Relaxed structures from a DFT study of one N atom on free-standing graphene with a six-atom hole (one ring) whose 6 rim atoms are replaced by N

They can include metastable forms, forms that only their symmetry keeps from distorting, and reference structures, such as a clean host or a free molecule. Many lattices were held, and may come from another functional. Learned potentials proposed many of the starting structures, and made any amorphous part.

A sheet (60 C and 7 N atoms, net moment 1 μB), relaxed in r2SCAN+rVV10:
67
Lattice="14.7365 0 0 -7.3683 12.7622 0 0 0 14" pbc="T T F"
C 3.606 0.726 0.015
C 6.12 0.692 0.012
C 8.591 0.697 0.016
C 11.092 0.743 0.03
N 2.447 1.403 0.016
C 4.875 1.395 0.012
C 7.353 1.4 0.012
C 9.824 1.411 0.018
N 12.256 1.419 0.032
C 2.441 2.745 0.015
N -0.011 2.828 0.018
C 4.887 2.811 0.01
C 7.356 2.822 0.01
C 9.824 2.822 0.013
C 12.274 2.76 0.02
C -1.175 3.497 0.017
C 1.155 3.49 0.016
C 3.655 3.51 0.012
C 6.126 3.526 0.009
C 8.586 3.532 0.01
C 11.06 3.521 0.015
C -1.228 4.93 0.014
C 1.215 4.927 0.013
C 3.669 4.938 0.011
C 6.131 4.944 0.009
C 8.588 4.948 0.009
C 11.053 4.947 0.012
C -0.005 5.646 0.013
C -2.459 5.654 0.012
C 2.447 5.651 0.012
C 4.898 5.652 0.01
C 7.361 5.655 0.009
C 9.823 5.661 0.01
C -2.464 7.076 0.012
C -0.002 7.078 0.013
C 2.457 7.075 0.014
C 4.908 7.076 0.013
C 7.365 7.081 0.012
C 9.819 7.083 0.012
C -3.693 7.791 0.012
C -1.231 7.788 0.012
C 1.225 7.788 0.015
C 3.689 7.79 0.016
C 6.142 7.786 0.016
C 8.588 7.803 0.014
C -3.704 9.218 0.014
C -1.23 9.206 0.013
C 1.236 9.212 0.018
C 3.708 9.226 0.026
C 6.199 9.218 0.028
C 8.536 9.234 0.02
C -2.472 9.92 0.013
C -0.002 9.914 0.016
C 2.468 9.923 0.026
C 4.939 9.917 0.037
N 7.365 9.888 0.03
C -4.919 9.981 0.017
N -4.916 11.324 0.019
C -2.486 11.335 0.014
C -0.003 11.337 0.015
C 2.485 11.344 0.027
C -3.76 12.003 0.016
C -1.242 12.041 0.013
C 1.232 12.047 0.018
C 3.699 12.065 0.039
N 4.949 11.354 0.066
N 6.047 11.987 0.116

A sheet (60 C and 7 N atoms, net moment 1 μB), relaxed in r2SCAN+rVV10:
67
Lattice="14.7365 0 0 -7.3683 12.7622 0 0 0 14" pbc="T T F"
C 6.109 0.717 6.006
C 8.569 0.726 6.01
C 7.339 1.427 5.989
C 9.826 2.839 5.996
C 7.351 2.852 6.011
C 8.589 3.549 5.983
C 11.071 3.519 6.02
C 11.075 4.943 5.984
C 8.604 4.958 6.009
C -2.436 5.651 6.006
C 9.85 5.656 5.986
C -2.436 7.071 5.988
C 9.861 7.07 6.036
C -3.658 7.785 6.007
C -1.208 7.794 6.011
C -3.667 9.214 6.047
C -1.223 9.214 5.983
C -2.457 9.93 5.995
C -0.01 9.931 6.011
C -2.49 11.348 6.019
C -0.029 11.36 5.988
C -1.259 12.064 5.985
C 1.19 12.076 6.04
C 3.604 0.745 6.115
C 4.87 1.421 6.072
C 9.811 1.433 6.051
C 4.889 2.838 6.126
C 12.279 2.751 6.118
C -1.159 3.495 6.116
C 6.127 3.559 6.1
C -1.207 4.929 6.073
C 0.011 5.655 6.127
C 7.383 5.664 6.134
C 0.017 7.087 6.101
C 1.211 9.227 6.136
C -3.759 12.011 6.116
C 11.06 0.775 6.227
N 2.453 1.428 6.154
N 12.242 1.418 6.249
N 0.008 2.839 6.155
C 2.454 2.772 6.179
C 1.172 3.512 6.18
C 3.666 3.543 6.198
C 1.233 4.947 6.199
C 6.143 4.976 6.199
C 1.235 7.809 6.2
C 8.651 7.782 6.226
C -4.861 9.967 6.221
N -4.896 11.312 6.244
C 2.411 11.384 6.231
C 3.686 4.976 6.291
C 2.464 5.681 6.291
C 7.417 7.075 6.304
C 2.416 9.962 6.308
C 4.916 5.701 6.352
C 2.477 7.109 6.352
C 8.663 9.183 6.452
C 3.619 12.095 6.458
C 4.937 7.118 6.562
C 3.694 7.836 6.563
C 6.233 7.764 6.639
C 3.605 9.281 6.642
N 7.605 9.76 7.024
N 4.647 11.467 7.03
C 6.507 9.054 7.174
C 4.585 10.163 7.177
N 5.57 9.648 8.017

A sheet (60 C and 7 N atoms, net moment 3 μB), relaxed in r2SCAN+rVV10:
67
Lattice="14.7365 0 0 -7.3683 12.7622 0 0 0 14" pbc="T T F"
C 3.615 0.744 6.207
C 6.129 0.707 6.216
C 8.602 0.707 6.216
C 11.116 0.744 6.207
N 2.456 1.421 6.201
C 4.885 1.412 6.214
C 7.366 1.411 6.217
C 9.846 1.412 6.214
N 12.275 1.42 6.201
N -0.003 2.84 6.201
C 2.45 2.762 6.207
C 4.895 2.829 6.216
C 7.366 2.838 6.218
C 9.836 2.828 6.215
C 12.281 2.762 6.207
C -1.168 3.505 6.207
C 1.162 3.505 6.207
C 3.664 3.527 6.214
C 6.136 3.544 6.218
C 8.595 3.544 6.218
C 11.067 3.527 6.214
C -1.224 4.939 6.213
C 1.218 4.939 6.214
C 3.676 4.957 6.217
C 6.138 4.963 6.219
C 8.593 4.963 6.218
C 11.056 4.957 6.216
C -2.457 5.665 6.216
C -0.003 5.656 6.215
C 2.451 5.665 6.217
C 4.903 5.676 6.218
C 7.365 5.675 6.218
C 9.828 5.676 6.217
C -2.465 7.087 6.217
C -0.003 7.089 6.218
C 2.459 7.087 6.218
C 4.912 7.099 6.217
C 7.365 7.107 6.216
C 9.819 7.099 6.216
C -3.693 7.806 6.215
C -1.23 7.8 6.217
C 1.224 7.801 6.218
C 3.687 7.806 6.217
C 6.144 7.824 6.215
C 8.587 7.824 6.214
C -3.705 9.236 6.213
C -1.232 9.219 6.217
C 1.227 9.219 6.218
C 3.699 9.236 6.215
C 6.2 9.258 6.208
C 8.531 9.258 6.207
C -2.473 9.935 6.214
C -0.003 9.925 6.218
C 2.467 9.935 6.216
N 7.365 9.923 6.202
C -4.918 10.001 6.207
C 4.913 10.001 6.208
N -4.912 11.343 6.201
N 4.906 11.343 6.201
C -2.484 11.351 6.213
C -0.003 11.352 6.217
C 2.478 11.351 6.214
C -3.753 12.019 6.207
C 3.748 12.019 6.207
C -1.239 12.056 6.216
C 1.233 12.056 6.216
N 0.001 0.004 7.799

A sheet (60 C and 7 N atoms), relaxed in r2SCAN+rVV10:
67
Lattice="14.7365 0 0 -7.3683 12.7622 0 0 0 14" pbc="T T F"
C 3.631 0.709 7.002
C 6.166 0.7 7
C 8.685 0.713 6.999
C 11.256 0.732 6.998
N -0.816 1.42 6.999
N 2.446 1.352 7.002
C 4.901 1.39 7.001
C 7.416 1.41 6.999
C 9.961 1.424 6.998
N 12.491 1.613 6.998
C 2.392 2.689 7
N -0.27 2.757 6.998
C 4.876 2.803 7
C 7.366 2.825 6.999
C 9.833 2.844 6.998
C 12.239 2.95 6.997
C 1.103 3.388 6.999
C 3.622 3.487 7
C 6.119 3.523 6.999
C 8.591 3.54 6.998
C -1.305 3.641 6.997
C 11.011 3.606 6.997
C 1.154 4.848 6.998
C 3.639 4.907 7
C 6.117 4.939 7
C -1.26 5.031 6.997
C 8.578 4.965 6.999
C 11.024 5.013 6.997
C 2.405 5.599 6.999
C 4.879 5.641 7
C -2.488 5.725 6.997
C -0.015 5.674 6.997
C 7.348 5.662 6.999
C 9.794 5.71 6.998
C 2.438 7.043 6.999
C -2.476 7.135 6.997
C 0.004 7.093 6.997
C 4.897 7.062 7
C 7.354 7.088 7
C 9.8 7.122 6.999
C -3.704 7.838 6.999
C -1.225 7.819 6.997
C 1.236 7.799 6.998
C 3.675 7.772 6.999
C 6.132 7.795 7
C 8.572 7.827 7
C -1.214 9.231 6.998
C 1.255 9.223 6.998
C 3.71 9.206 6.999
C 6.201 9.224 7.001
C -3.7 9.251 7
C 8.524 9.259 7.002
C -2.454 9.94 6.999
C 0.028 9.938 6.998
C 2.501 9.94 6.999
N 7.359 9.909 7.002
C -4.919 10.011 7.002
C 4.934 9.969 7
N -4.902 11.342 7.003
N 4.975 11.308 6.999
C -2.455 11.351 7
C 0.043 11.355 6.999
C 2.539 11.365 6.999
C -3.728 12.009 7.002
C 3.843 12.035 6.998
C -1.202 12.055 7
C 1.296 12.063 6.998

A sheet (60 C and 7 N atoms, net moment 1 μB), relaxed in r2SCAN+rVV10:
67
Lattice="14.7365 0 0 -7.3683 12.7622 0 0 0 14" pbc="T T F"
C 6.138 4.964 6.147
C 7.364 5.665 6.146
C 8.606 0.703 6.211
C 11.119 0.739 6.194
C 4.894 1.435 6.246
C 7.364 1.41 6.211
C 9.85 1.406 6.19
N 12.281 1.42 6.192
N 0 2.846 6.204
C 2.45 2.788 6.227
C 4.899 2.842 6.186
C 7.365 2.835 6.171
C 9.838 2.823 6.173
C 12.285 2.756 6.188
C -1.162 3.507 6.197
C 1.167 3.519 6.207
C 3.661 3.541 6.187
C 6.138 3.547 6.16
C 8.597 3.537 6.16
C 11.069 3.522 6.177
C -1.223 4.943 6.204
C 11.055 4.95 6.18
C 1.219 4.95 6.2
C 3.673 4.969 6.172
C 8.594 4.953 6.15
C -2.456 5.665 6.204
C -0.005 5.665 6.209
C 2.451 5.673 6.19
C 4.904 5.68 6.157
C 9.829 5.66 6.168
C -2.468 7.084 6.236
C -0.009 7.097 6.229
C 2.459 7.097 6.199
C 4.913 7.1 6.169
C 7.36 7.091 6.159
C 9.817 7.085 6.191
C -3.701 7.796 6.245
C 1.224 7.808 6.225
C 3.686 7.81 6.191
C 6.145 7.816 6.172
C 8.584 7.794 6.183
C 1.227 9.222 6.24
C 3.699 9.237 6.203
C 8.528 9.222 6.247
C 6.205 9.255 6.206
C 2.468 9.936 6.221
C 4.914 10.003 6.202
N 4.912 11.34 6.2
C 2.483 11.353 6.219
C 3.751 12.021 6.203
C 1.24 12.057 6.231
C 6.134 0.714 6.263
C 3.624 0.797 6.335
N 2.467 1.439 6.317
C -1.234 7.805 6.259
C -3.731 9.223 6.347
C -1.241 9.227 6.304
C -0.006 9.93 6.277
N 7.362 9.912 6.256
C 0.003 11.35 6.27
C -1.232 12.055 6.314
C -4.954 9.9 6.371
C -2.475 9.949 6.385
C -2.455 11.348 6.426
C -3.712 12.092 6.636
N -4.965 11.306 6.65
N -4.435 11.677 7.854
